Relaxed point defects in ZnCN2 (R-3m)

Each is one defect in a periodic cell, named by the atoms that it adds and removes. Nearby atoms may have rearranged, and its site needn't be the most stable one. Unless it was free, the lattice is the bulk crystal's, which may come from another functional.

One N vacancy (C18N35Zn18, charge +1), relaxed in r2SCAN+rVV10:
71
Lattice="4.8288 8.3637 0 -4.8288 8.3637 0 3.2192 1.8586 9.3319" pbc="T T T"
Zn 1.61 2.784 0.016
Zn -0.059 5.539 0.027
Zn -1.609 8.359 0.012
Zn 1.612 8.429 0.048
Zn 4.834 8.363 0.029
Zn 3.224 11.153 0.021
Zn 1.612 13.941 0.02
Zn -1.544 13.903 0.059
N 0.063 7.402 1.048
N -1.627 4.637 1.125
N 1.614 4.711 1.051
N 3.172 7.408 1.114
N -1.601 10.222 1.121
N 1.612 10.253 1.126
N 0.032 12.995 1.133
N 0.003 1.865 1.181
N -3.206 7.431 1.185
C 1.614 4.676 2.288
C 0.029 7.421 2.286
C 3.215 7.433 2.346
C -1.602 10.223 2.349
C 1.6 10.242 2.353
C 4.83 10.195 2.407
C 0.015 12.993 2.361
C 3.205 13.004 2.354
C 1.59 15.814 2.41
N 1.615 4.635 3.512
N -0.01 7.445 3.51
N 3.257 7.459 3.577
N -1.6 10.226 3.579
N 1.585 10.234 3.58
N 4.827 10.168 3.643
N -0.001 12.989 3.587
N 3.206 13.005 3.582
N 1.563 15.828 3.647
Zn 1.601 6.501 4.664
Zn -3.172 9.322 4.681
Zn -0.007 9.297 4.676
Zn 3.172 9.322 4.658
Zn -1.608 12.074 4.673
Zn 1.605 12.081 4.708
Zn 4.824 12.085 4.673
Zn 0.002 14.827 4.661
Zn 3.22 14.864 4.676
N 1.607 2.778 5.801
N 0.016 5.584 5.76
N 3.234 5.6 5.766
N -1.618 8.365 5.802
N 1.638 8.362 5.766
N -0.002 11.15 5.817
N 3.224 11.123 5.794
N 1.587 13.958 5.795
C 4.838 8.352 6.442
C 0.011 5.581 6.992
C 3.224 5.591 6.996
C 1.628 8.357 6.996
C -0.009 11.145 7.043
C 3.231 11.132 7.022
C 6.43 11.138 7.03
C 1.599 13.958 7.023
C 3.204 16.725 7.03
N 4.833 8.361 7.625
N 3.219 5.585 8.224
N 1.62 8.354 8.224
N 3.24 11.137 8.249
N 4.833 13.94 8.219
N -0.013 11.142 8.276
N 6.423 11.13 8.259
N 1.608 13.962 8.251
N 3.192 16.722 8.26
Zn 3.221 13.011 9.331

One Zn vacancy (C18N36Zn17, charge -2), loosely relaxed in r2SCAN+rVV10:
71
Lattice="4.8288 8.3637 0 -4.8288 8.3637 0 3.2192 1.8586 9.3319" pbc="T T T"
N -1.613 4.637 1.089
N 1.615 4.64 1.077
N -0.004 7.447 1.078
N -1.59 10.232 1.075
N 1.593 10.241 1.113
N 0.005 12.997 1.113
N 0.002 2.016 1.151
N -3.059 7.348 1.158
N 3.074 7.359 1.16
C -1.614 4.64 2.315
C 1.612 4.647 2.302
C 0.002 7.436 2.303
C -1.594 10.226 2.301
C 1.602 10.229 2.338
C 0.003 13.004 2.338
C -0.005 1.906 2.355
C -3.17 7.401 2.361
C 3.167 7.406 2.363
N 1.614 4.652 3.532
N 0.009 7.431 3.533
N -1.599 10.218 3.524
N 3.211 13.005 3.547
N 3.236 7.441 3.605
N 1.612 10.215 3.565
N 4.818 10.186 3.595
N -0.001 13.011 3.565
N 1.576 15.805 3.601
Zn 1.616 6.507 4.645
Zn 0.016 3.689 4.666
Zn -1.624 6.53 4.668
Zn 4.83 6.52 4.653
Zn -3.219 9.291 4.664
Zn -0.013 9.296 4.676
Zn 3.233 9.285 4.655
Zn -1.611 12.064 4.67
Zn 1.602 12.074 4.677
N 1.645 2.774 5.723
N -1.6 8.395 5.724
N -0.019 11.144 5.713
N 0.008 5.577 5.776
N 3.221 5.57 5.755
N 1.602 8.366 5.754
N 4.824 8.36 5.799
N 3.208 11.153 5.79
N 1.604 13.927 5.786
C 0.004 5.581 7.008
C 3.22 5.579 6.982
C 1.614 8.355 6.981
C 4.819 8.357 7.022
C 0.051 11.179 6.954
C 3.216 11.152 7.019
C 6.391 11.182 6.963
C 1.606 13.938 7.016
C 3.223 16.679 6.965
N 3.221 5.588 8.207
N 1.626 8.346 8.206
N 4.816 8.355 8.248
N 3.223 11.146 8.244
N 0.145 11.23 8.157
N 6.282 11.238 8.165
N 1.603 13.949 8.24
N 4.832 13.951 8.233
N 3.217 16.574 8.17
Zn 1.649 4.579 9.324
Zn 3.216 7.431 9.331
Zn -0.039 7.505 9.325
Zn 1.539 10.22 9.321
Zn 4.9 10.227 9.328
Zn -0.036 12.942 9.329
Zn 3.222 13.017 9.32
Zn 1.651 15.865 9.33

One C vacancy (C17N36Zn18, charge -4), loosely relaxed in r2SCAN+rVV10:
71
Lattice="4.8288 8.3637 0 -4.8288 8.3637 0 3.2192 1.8586 9.3319" pbc="T T T"
Zn 1.459 2.985 0.023
Zn -0.025 5.733 0.025
Zn 1.517 8.37 0.038
Zn 4.623 8.467 0.022
Zn -0.199 11.353 0.029
Zn 1.353 14.089 0.007
N -0.181 2.01 1.041
N 1.441 10.292 0.977
N -1.697 4.857 1.082
N -3.437 7.609 1.054
N 1.344 4.698 1.228
N 3.097 7.81 1.18
N -1.805 10.43 1.178
N 0.059 13.037 1.243
N -0.376 7.749 1.291
C -3.138 7.368 2.233
C 1.497 10.241 2.216
C 0.024 1.901 2.258
C -1.551 4.644 2.284
C 3.218 7.435 2.333
C 1.588 4.602 2.408
C -0.08 7.503 2.436
C -1.669 10.226 2.38
C 0.112 12.991 2.453
N 1.55 10.195 3.427
N 5.096 10.168 3.438
N 1.988 15.486 3.378
N 3.34 7.06 3.486
N 3.414 12.803 3.486
N 1.793 4.493 3.625
N 0.218 7.262 3.616
N -1.523 10.013 3.583
N 0.168 12.94 3.693
Zn 0.149 3.52 4.641
Zn 1.814 6.398 4.641
Zn 1.811 11.881 4.634
Zn 0.091 14.863 4.623
Zn 1.636 17.497 4.64
Zn -1.438 6.374 4.675
Zn 0.256 9.145 4.658
Zn -1.467 11.96 4.672
N 5.454 7.949 5.735
N 1.791 2.637 5.754
N 0.198 5.386 5.796
N 3.357 5.394 5.838
N -1.17 8.155 5.81
N 0.162 10.996 5.797
N 3.444 10.962 5.847
N 2.034 13.587 5.844
N 1.868 8.207 5.861
Zn 3.872 8.908 6.281
C 1.634 2.808 6.958
C 0.018 5.559 6.994
C 3.195 5.556 7.035
C -1.488 8.361 6.966
C 1.488 8.367 7.026
C -0.017 11.17 7.001
C 3.132 11.266 7.011
C 1.696 13.825 6.985
Zn 5.787 7.819 7.712
N 1.383 14.128 8.149
N 2.961 16.885 8.132
N 3.039 5.725 8.24
N 1.17 8.573 8.183
N -0.197 11.342 8.2
N 6.3 11.334 8.155
N 2.794 11.504 8.152
N 4.668 14.097 8.199
N 4.205 8.779 8.259
Zn 1.44 10.351 9.322
Zn 6.295 13.131 9.326

One C vacancy (C17N36Zn18, charge -3, atomic moments summing to 0.8 μB), relaxed in r2SCAN+rVV10:
71
Lattice="4.8288 8.3637 0 -4.8288 8.3637 0 3.2192 1.8586 9.3319" pbc="T T T"
Zn 1.463 2.974 0.044
Zn -1.781 8.515 0.002
Zn 4.635 8.474 0.038
Zn 3.076 11.265 -0.001
Zn -0.188 11.356 0.038
Zn 1.361 14.078 0.017
N 1.451 10.311 0.99
N -0.171 2.018 1.067
N -1.712 4.852 1.08
N -3.416 7.599 1.119
N 1.355 4.731 1.196
N -0.273 7.667 1.171
N 3.091 7.778 1.167
N -1.791 10.405 1.174
N 0.043 13.051 1.224
C 1.511 10.244 2.228
C 0.025 1.888 2.284
C -1.565 4.653 2.283
C -3.183 7.4 2.312
C 3.219 7.434 2.332
C 1.585 4.617 2.379
C -0.035 7.469 2.352
C -1.653 10.216 2.38
C 0.1 12.989 2.435
N 1.567 10.182 3.439
N 3.348 7.09 3.497
N 0.197 7.27 3.545
N 5.083 10.138 3.468
N 3.401 12.828 3.489
N 1.883 15.565 3.492
N 1.781 4.487 3.596
N -1.506 10.018 3.583
N 0.16 12.922 3.673
Zn 0.147 3.531 4.62
Zn 1.803 6.394 4.626
Zn 0.25 9.155 4.647
Zn 1.798 11.877 4.626
Zn -1.438 6.354 4.663
Zn -1.465 11.967 4.666
Zn 0.063 14.83 4.675
Zn 1.657 17.505 4.678
N 1.793 2.642 5.747
N 0.192 5.408 5.769
N 3.356 5.401 5.846
N 5.416 7.966 5.831
N -1.181 8.158 5.795
N 0.154 10.995 5.818
N 3.431 10.97 5.841
N 1.99 13.594 5.833
N 1.853 8.208 5.87
Zn 3.813 8.945 6.192
C 1.635 2.806 6.952
C 0.02 5.569 6.975
C 3.194 5.558 7.045
C -1.481 8.362 6.957
C 1.481 8.366 7.04
C -0.02 11.158 7.022
C 3.144 11.272 7.013
C 1.685 13.819 6.985
Zn 5.844 7.782 7.806
N 2.976 16.883 8.128
N 1.181 8.569 8.202
N 4.242 8.761 8.167
N -0.193 11.318 8.228
N 6.301 11.327 8.151
N 2.839 11.497 8.165
N 1.398 14.121 8.157
N 4.675 14.096 8.179
N 3.036 5.721 8.251
Zn 3.172 7.586 9.318
Zn 4.766 10.261 9.322

One interstitial N atom (C18N37Zn18, charge +1), loosely relaxed in r2SCAN+rVV10:
73
Lattice="4.8288 8.3637 0 -4.8288 8.3637 0 3.2192 1.8586 9.3319" pbc="T T T"
Zn 1.694 8.348 0.12
Zn -1.382 13.761 0.14
Zn 0.024 5.423 0.207
N 0.077 1.718 1.005
N -3.101 7.327 1
N 3.414 7.415 1.119
N -1.476 10.111 1.064
N 1.716 10.156 1.085
N 0.131 12.889 1.142
N 1.703 4.418 1.237
N -1.55 4.532 1.176
N 0.083 7.342 1.179
C 0.026 1.905 2.222
C -3.173 7.417 2.224
C 3.224 7.421 2.33
C -1.576 10.221 2.282
C 1.601 10.254 2.3
C 1.61 4.602 2.442
C -0.025 7.45 2.399
C 0.011 12.998 2.358
C 3.175 13.007 2.394
N 4.81 10.478 3.424
N 1.566 15.876 3.442
N 3.016 7.418 3.539
N -1.676 10.336 3.502
N 1.474 10.36 3.516
N -0.123 7.552 3.618
N -0.104 13.102 3.575
N 3.074 13.112 3.614
N 1.514 4.779 3.657
Zn 1.572 1.072 4.46
Zn 4.741 6.554 4.531
Zn 2.939 9.484 4.53
Zn 3.11 3.827 4.717
Zn 1.487 6.599 4.724
Zn -0.144 9.389 4.689
Zn 1.5 12.211 4.72
Zn 4.724 12.185 4.678
Zn 3.102 14.974 4.663
N 4.586 8.568 5.19
N 1.485 2.837 5.728
N -0.11 11.261 5.737
N -0.137 5.694 5.809
N 3.149 5.731 5.833
N -1.826 8.492 5.753
N 1.471 8.495 5.784
N 3.094 11.269 5.781
N 1.436 14.153 5.789
N 4.439 8.668 6.43
C 3.236 5.632 7.05
C 1.63 8.373 6.998
C 3.222 11.125 6.995
C 6.396 11.102 6.953
C -0.007 11.159 6.961
C 1.572 14.001 7.003
C 4.81 13.956 7.022
C 3.149 16.73 6.969
C 4.955 8.228 7.477
N 1.781 8.242 8.211
N 3.347 11.003 8.214
N 6.481 11.003 8.172
N 0.103 11.057 8.175
N 1.709 13.842 8.213
N 4.925 13.853 8.245
N 3.305 16.603 8.181
N 3.325 5.534 8.277
N 5.024 8.149 8.681
Zn 1.704 4.548 9.269
Zn 0.122 7.35 9.285
Zn -1.507 10.123 9.263
Zn 1.719 10.119 9.304
Zn 0.093 12.91 9.322
Zn 3.312 12.901 9.267

One interstitial N atom (C18N37Zn18, charge +3), loosely relaxed in r2SCAN+rVV10:
73
Lattice="4.8288 8.3637 0 -4.8288 8.3637 0 3.2192 1.8586 9.3319" pbc="T T T"
Zn 1.637 8.509 0.136
Zn -1.494 13.897 0.125
Zn -0.05 5.556 0.192
N 0.061 1.882 1.02
N -3.191 7.473 1
N -1.53 10.266 1.048
N -1.623 4.663 1.128
N 3.376 7.583 1.134
N 1.658 10.301 1.089
N 0.061 13.04 1.094
N 1.627 4.551 1.176
N -0.072 7.535 1.198
C 0.032 1.899 2.245
C -3.17 7.417 2.227
C 3.245 7.448 2.342
C -1.562 10.238 2.272
C 1.61 10.244 2.313
C 0.007 12.99 2.318
C 1.594 4.6 2.403
C -0.04 7.463 2.421
C 3.174 12.993 2.358
N -1.593 10.208 3.503
N 1.554 10.193 3.537
N 4.837 10.306 3.474
N -0.041 12.934 3.543
N 1.691 15.713 3.452
N 1.554 4.629 3.63
N 3.1 7.307 3.557
N -0.017 7.398 3.65
N 3.144 12.961 3.583
Zn -3.149 9.318 4.456
Zn 3.094 9.33 4.517
Zn -0.021 14.717 4.512
Zn 3.181 3.684 4.687
Zn 1.569 6.466 4.735
Zn -0.035 9.266 4.689
Zn 1.592 12.055 4.701
Zn 4.784 12.052 4.676
Zn 3.183 14.829 4.676
N 4.805 8.336 5.16
N 1.581 2.689 5.74
N -1.722 8.373 5.738
N -0.004 11.118 5.733
N 1.522 13.964 5.741
N -0.07 5.527 5.779
N 3.201 5.549 5.777
N 1.608 8.339 5.782
N 3.216 11.064 5.75
N 4.731 8.337 6.391
C 3.224 5.609 7.005
C 1.668 8.347 7.01
C 3.263 11.094 6.98
C 6.436 11.109 6.967
C 0.026 11.153 6.962
C 4.798 13.935 7.003
C 1.566 13.994 6.972
C 3.155 16.749 6.966
C 4.876 8.377 7.575
N 3.247 5.663 8.233
N 1.714 8.358 8.239
N 3.303 11.135 8.208
N 0.058 11.192 8.188
N 6.463 11.173 8.196
N 1.618 14.012 8.199
N 4.835 13.976 8.231
N 3.218 16.756 8.196
N 4.878 8.405 8.798
Zn -1.567 10.266 9.25
Zn 1.647 4.683 9.27
Zn 0.042 7.464 9.271
Zn 1.654 10.257 9.279
Zn 0.043 13.039 9.28
Zn 3.244 13.031 9.255

One interstitial N atom (C18N37Zn18, charge -1), loosely relaxed in r2SCAN+rVV10:
73
Lattice="4.8288 8.3637 0 -4.8288 8.3637 0 3.2192 1.8586 9.3319" pbc="T T T"
Zn -0.049 5.411 0.14
Zn 1.651 8.22 0.112
Zn -1.524 13.772 0.124
N -3.189 7.291 0.93
N 0.05 1.7 0.953
N 3.409 7.327 1.094
N -1.555 10.074 1.075
N 1.659 10.064 1.121
N 0.061 12.848 1.14
N -1.562 4.511 1.167
N -0.08 7.374 1.247
N 1.716 4.317 1.298
C -0.046 1.97 2.161
C -3.135 7.385 2.163
C 3.18 7.434 2.295
C -1.622 10.221 2.289
C 1.594 10.234 2.333
C -0.002 13.036 2.352
C 3.201 13.02 2.385
C 1.624 4.564 2.48
C -0.072 7.485 2.459
N 4.669 10.611 3.33
N 1.739 15.859 3.368
N 2.942 7.55 3.481
N -1.688 10.375 3.507
N 1.53 10.4 3.548
N -0.066 13.218 3.564
N 3.132 13.159 3.601
N 1.542 4.806 3.692
N -0.055 7.583 3.687
Zn 1.629 1.069 4.517
Zn 3.141 9.446 4.505
Zn 4.777 6.661 4.602
Zn -0.055 3.826 4.679
Zn 3.141 3.88 4.72
Zn -1.679 6.648 4.675
Zn 1.55 6.646 4.691
Zn -0.048 9.424 4.705
Zn 1.566 12.235 4.7
N 4.806 8.567 5.127
N -1.69 8.539 5.749
N -0.072 11.329 5.7
N 1.54 2.901 5.755
N -0.08 5.726 5.845
N 3.205 5.79 5.798
N 1.59 8.564 5.798
N 3.169 11.306 5.8
N 1.543 14.135 5.793
N 4.806 8.722 6.439
C -0.005 11.173 6.925
C 3.238 5.639 7.016
C 1.65 8.378 7.008
C 3.232 11.124 7.011
C 6.382 11.097 6.972
C 1.595 13.968 7.009
C 3.166 16.712 6.963
C 4.814 13.934 7.052
C 4.817 8.248 7.523
N 0.064 11.012 8.13
N 3.264 5.468 8.232
N 1.687 8.189 8.223
N 3.284 10.972 8.234
N 6.416 10.961 8.192
N 1.646 13.787 8.224
N 3.215 16.519 8.172
N 4.879 13.783 8.278
N 4.827 8.095 8.763
Zn 1.657 10.084 9.291
Zn 6.492 12.847 9.268
Zn 0.034 12.894 9.316
Zn 3.25 12.854 9.315
Zn 4.856 15.675 9.274
Zn 3.259 18.454 9.286

One interstitial N atom (C18N37Zn18, charge -3), loosely relaxed in r2SCAN+rVV10:
73
Lattice="4.8288 8.3637 0 -4.8288 8.3637 0 3.2192 1.8586 9.3319" pbc="T T T"
Zn 1.746 8.297 0.047
Zn -3.207 11.127 0.002
N -1.618 4.451 1.005
N 1.609 4.59 1.036
N -0.002 12.967 1.03
N 0.089 1.814 1.141
N 0.055 7.446 1.056
N -3.074 7.337 1.189
N 3.46 7.343 1.214
N 1.523 10.147 1.194
N -1.6 10.217 1.189
C 3.189 12.939 2.227
C 1.58 4.664 2.262
C 0 7.45 2.279
C -0.014 12.913 2.271
C 0.036 1.876 2.36
C 3.296 7.397 2.419
C -1.629 10.226 2.408
C 1.59 10.173 2.409
C 1.615 15.787 2.395
N 3.159 13.072 3.449
N 1.569 4.73 3.484
N -0.051 7.461 3.503
N -0.023 12.851 3.485
N 3.128 7.461 3.632
N -1.652 10.228 3.646
N 1.652 10.195 3.647
N 4.818 10.29 3.592
N 1.501 15.871 3.627
Zn 1.574 0.973 4.631
Zn -1.63 6.497 4.599
Zn 1.629 12.109 4.602
Zn 1.599 6.506 4.653
Zn -0.001 9.288 4.67
Zn 0.151 3.7 4.795
Zn 3.148 3.703 4.777
Zn 3.279 9.295 4.796
Zn 4.79 6.722 4.866
N 3.303 5.564 5.657
N -0.063 5.668 5.686
N 1.579 13.944 5.725
N -1.49 8.253 5.755
N 1.444 8.331 5.799
N 0.036 11.15 5.838
N 3.226 11.265 5.77
N 1.667 3.456 6.078
N 4.266 8.167 6.097
N 5.914 9.671 6.48
C 3.282 5.53 6.88
C -0.041 5.592 6.91
C -1.482 8.302 6.973
C 1.559 8.32 7.008
C 5.053 8.727 7.005
C 6.296 10.89 6.999
C 3.177 11.227 6.998
C 1.599 13.907 6.956
C 0.038 11.122 7.058
N 3.285 5.522 8.106
N 4.804 13.891 8.132
N 1.665 8.307 8.239
N 3.131 11.187 8.22
N 1.613 13.873 8.179
N 3.364 16.716 8.205
N 5.003 8.434 8.324
N 0.038 11.097 8.293
N 6.398 11.1 8.344
Zn 3.422 7.453 8.997
Zn 1.66 4.568 9.073
Zn 7.972 10.224 9.244
Zn 0.053 7.376 9.325
Zn 1.657 10.155 9.33
Zn 3.263 12.98 9.325
Zn 1.662 15.837 9.266

One interstitial N atom (C18N37Zn18, charge +2, atomic moments summing to 0.7 μB), loosely relaxed in r2SCAN+rVV10:
73
Lattice="4.8288 8.3637 0 -4.8288 8.3637 0 3.2192 1.8586 9.3319" pbc="T T T"
Zn 1.637 8.493 0.143
Zn -1.492 13.912 0.14
Zn -0.047 5.555 0.198
N 0.029 1.884 0.987
N -3.194 7.472 0.981
N -1.559 10.265 1.03
N -1.611 4.666 1.141
N 3.369 7.571 1.136
N 1.642 10.301 1.081
N 0.06 13.038 1.092
N 1.646 4.546 1.206
N -0.068 7.536 1.212
C 0.002 1.908 2.214
C -3.179 7.411 2.209
C 3.24 7.45 2.344
C -1.579 10.237 2.255
C 1.599 10.247 2.305
C 0.012 12.986 2.315
C 1.62 4.586 2.429
C -0.041 7.47 2.432
C 3.195 12.997 2.37
N 4.809 10.299 3.439
N 1.671 15.716 3.431
N -1.599 10.206 3.483
N 1.551 10.195 3.528
N -0.03 12.93 3.539
N 3.105 7.327 3.56
N 3.173 12.967 3.594
N 1.588 4.627 3.658
N -0.017 7.401 3.662
Zn -3.144 9.325 4.455
Zn 3.098 9.323 4.49
Zn -0.019 14.722 4.494
Zn 3.188 3.685 4.687
Zn 1.577 6.472 4.714
Zn -0.033 9.265 4.683
Zn 4.792 12.045 4.673
Zn 1.59 12.054 4.694
Zn 3.176 14.844 4.674
N 4.828 8.341 5.186
N 1.572 2.696 5.73
N -1.708 8.367 5.742
N -0.029 11.113 5.728
N 3.207 11.067 5.745
N 1.539 13.96 5.745
N -0.061 5.531 5.787
N 3.223 5.558 5.789
N 1.612 8.35 5.778
N 4.735 8.336 6.417
C 3.246 5.614 7.015
C 1.665 8.358 7.006
C 3.247 11.097 6.975
C 6.419 11.108 6.959
C 0.014 11.152 6.958
C 4.813 13.936 7.009
C 1.579 13.987 6.975
C 3.165 16.74 6.971
C 4.865 8.373 7.599
N 3.263 5.661 8.244
N 1.708 8.365 8.235
N 3.282 11.135 8.203
N 0.056 11.191 8.181
N 6.442 11.166 8.185
N 1.626 14.006 8.203
N 4.861 13.978 8.238
N 3.221 16.749 8.198
N 4.867 8.39 8.815
Zn 1.643 4.681 9.274
Zn 0.038 7.463 9.276
Zn 1.653 10.247 9.289
Zn -1.577 10.258 9.263
Zn 0.039 13.042 9.285
Zn 3.244 13.034 9.259

One interstitial N atom (C18N37Zn18, charge -2, atomic moments summing to 0.7 μB), loosely relaxed in r2SCAN+rVV10:
73
Lattice="4.8288 8.3637 0 -4.8288 8.3637 0 3.2192 1.8586 9.3319" pbc="T T T"
Zn -3.168 5.54 -0.001
Zn 1.738 8.316 0.006
Zn -3.2 11.138 0
Zn 0.039 11.129 0.007
N 0.068 1.834 1.139
N -1.599 4.538 1.051
N 1.655 4.61 1.051
N -3.124 7.386 1.149
N 0.045 7.427 1.057
N 1.598 10.166 1.134
N 0.035 12.966 1.104
N 3.409 7.375 1.181
N -1.582 10.21 1.179
C 1.604 4.651 2.276
C 0.007 7.435 2.281
C -0.002 12.988 2.333
C 3.213 12.968 2.273
C 0.025 1.875 2.36
C -3.201 7.432 2.366
C 3.269 7.399 2.392
C -1.626 10.222 2.399
C 1.598 10.204 2.359
N 1.568 4.683 3.501
N -0.032 7.45 3.508
N 3.194 13.038 3.506
N 3.129 7.427 3.61
N -1.668 10.231 3.637
N 1.598 10.238 3.591
N 4.815 10.274 3.594
N -0.035 13.008 3.562
N 1.555 15.836 3.6
Zn -1.629 6.502 4.619
Zn 6.379 9.267 4.589
Zn 1.619 12.089 4.647
Zn 3.186 3.728 4.69
Zn 0.009 3.761 4.687
Zn 1.579 6.527 4.652
Zn -0.002 9.295 4.664
Zn 4.769 6.562 4.802
Zn 3.283 9.237 4.785
N 3.141 5.528 5.744
N -0.041 5.652 5.731
N -1.444 8.24 5.779
N 1.51 8.395 5.773
N 0.002 11.17 5.816
N 3.219 11.203 5.766
N 1.599 13.925 5.765
N 1.61 3.32 5.943
N 4.381 8.082 5.994
N 5.963 9.642 6.468
C 3.213 5.534 6.964
C -0.029 5.602 6.956
C -1.476 8.285 6.995
C 1.58 8.356 6.991
C 5.059 8.674 6.952
C 6.308 10.844 6.995
C 0.02 11.142 7.039
C 3.19 11.192 6.997
C 1.618 13.911 6.994
N 3.278 5.542 8.189
N 1.65 8.316 8.219
N 3.165 11.174 8.22
N 1.637 13.899 8.22
N 4.819 13.913 8.181
N 3.327 16.695 8.23
N 4.961 8.453 8.276
N 0.037 11.114 8.272
N 6.443 11.148 8.279
Zn 3.408 7.478 9.063
Zn 1.644 4.578 9.189
Zn 1.656 10.171 9.33
Zn 8.004 10.216 9.266
Zn 1.629 15.852 9.259

One interstitial Zn atom (C18N36Zn19, charge +2), loosely relaxed in r2SCAN+rVV10:
73
Lattice="4.8288 8.3637 0 -4.8288 8.3637 0 3.2192 1.8586 9.3319" pbc="T T T"
Zn 1.62 8.385 0.005
Zn -3.193 11.13 0.004
Zn 3.205 11.151 0.014
Zn -1.584 13.938 0.007
Zn 1.598 13.928 0.008
Zn -0.013 5.568 0.121
N 0.017 1.848 1.094
N -1.626 4.644 1.138
N 1.633 4.638 1.111
N -3.226 7.455 1.086
N -0.01 7.457 1.107
N -1.598 10.226 1.084
N 1.586 10.228 1.067
N -0.004 12.991 1.074
N 3.235 7.451 1.163
C 0.04 1.853 2.311
C 1.63 4.615 2.33
C -3.193 7.469 2.304
C -0.019 7.467 2.326
C -1.606 10.222 2.315
C 1.562 10.227 2.288
C -0.017 12.971 2.294
C 3.238 7.44 2.381
C 3.207 13.005 2.368
N -1.612 10.218 3.54
N 1.532 10.227 3.519
N 4.895 10.223 3.547
N -0.031 12.947 3.526
N 1.671 15.848 3.539
N 1.628 4.589 3.563
N 3.24 7.424 3.612
N -0.031 7.482 3.559
N 3.213 13.002 3.596
Zn 3.206 9.667 4.405
Zn 0.328 14.679 4.398
Zn 1.297 6.32 4.47
Zn -3.176 9.314 4.67
Zn -0.039 9.314 4.669
Zn -1.61 12.036 4.664
Zn 1.597 12.071 4.689
Zn 4.849 12.063 4.701
Zn 3.222 14.89 4.705
Zn 3.257 7.44 5.554
N 0.008 11.156 5.748
N 1.614 13.929 5.743
N 1.615 2.788 5.776
N -0.031 5.558 5.766
N -1.594 8.367 5.774
N 1.571 8.398 5.833
N 3.218 11.16 5.752
N 3.205 5.502 5.851
N 4.925 8.394 5.866
C 1.612 2.79 7.005
C 0.002 5.577 6.997
C -1.605 8.365 7.003
C 3.216 11.131 6.982
C 0.005 11.157 6.979
C 1.589 13.944 6.974
C 3.211 5.511 7.091
C 1.56 8.393 7.075
C 4.906 8.397 7.105
N 3.215 11.133 8.204
N 0 11.156 8.205
N 6.438 11.155 8.233
N 1.591 13.944 8.196
N 4.837 13.943 8.219
N 3.214 16.728 8.231
N 3.219 5.556 8.307
N 1.584 8.372 8.291
N 4.856 8.383 8.323
Zn -1.614 10.223 9.291
Zn 1.598 10.254 9.329
Zn 3.2 13.004 9.281

One interstitial Zn atom (C18N36Zn19, charge +1, atomic moments summing to 0.7 μB), loosely relaxed in r2SCAN+rVV10:
73
Lattice="4.8288 8.3637 0 -4.8288 8.3637 0 3.2192 1.8586 9.3319" pbc="T T T"
Zn 1.606 8.371 0.005
Zn -1.595 13.957 0.003
Zn -0.009 5.585 0.092
Zn -1.612 8.361 0.054
Zn 1.594 13.93 0.059
N 0.031 1.864 1.022
N 1.576 10.246 1.034
N -1.592 4.599 1.144
N 1.61 4.622 1.091
N -3.246 7.463 1.131
N 3.229 7.52 1.066
N -1.601 10.237 1.076
N -0.017 13.031 1.093
N 0.001 7.479 1.186
C 0.101 1.855 2.241
C 1.626 4.56 2.308
C 3.255 7.335 2.277
C -1.596 10.167 2.302
C 1.511 10.244 2.255
C -0.019 12.951 2.311
C 1.615 15.775 2.349
C 0.033 7.421 2.401
C 3.235 12.956 2.37
N 1.646 4.491 3.538
N 3.277 7.09 3.476
N -1.593 10.093 3.526
N 1.456 10.234 3.485
N 4.991 10.207 3.472
N -0.024 12.865 3.538
N 0.065 7.364 3.634
N 3.231 12.948 3.6
N 1.644 15.722 3.58
Zn 3.229 9.972 4.276
Zn 1.494 6.239 4.525
Zn 0.144 14.662 4.492
Zn -1.609 11.925 4.597
Zn 0.053 3.746 4.724
Zn -1.59 6.501 4.698
Zn -0.019 9.251 4.681
Zn 1.555 12.118 4.725
Zn 1.634 17.609 4.669
Zn 3.182 7.934 5.384
N 1.64 2.818 5.742
N 0.002 5.559 5.788
N 3.187 5.862 5.787
N -1.615 8.352 5.78
N -0.044 11.22 5.765
N 3.213 11.297 5.786
N 1.595 13.941 5.765
N 5.061 8.38 5.923
N 1.354 8.461 5.989
C 1.622 2.814 6.973
C 0.006 5.581 7.017
C 3.197 5.674 7.012
C -0.019 11.171 6.993
C 3.209 11.171 7.009
C 1.596 13.942 6.992
C 3.219 16.721 7.007
C 4.977 8.368 7.146
C 1.438 8.401 7.208
N 3.219 5.515 8.216
N 0.017 11.121 8.215
N 3.206 11.095 8.229
N 6.423 11.168 8.194
N 1.614 13.939 8.216
N 4.823 13.957 8.239
N 3.223 16.728 8.235
N 1.597 8.33 8.426
N 4.824 8.343 8.366
Zn -1.614 10.219 9.291
Zn 0.022 12.99 9.279
Zn 3.203 13.008 9.282
Zn 6.434 13.007 9.323
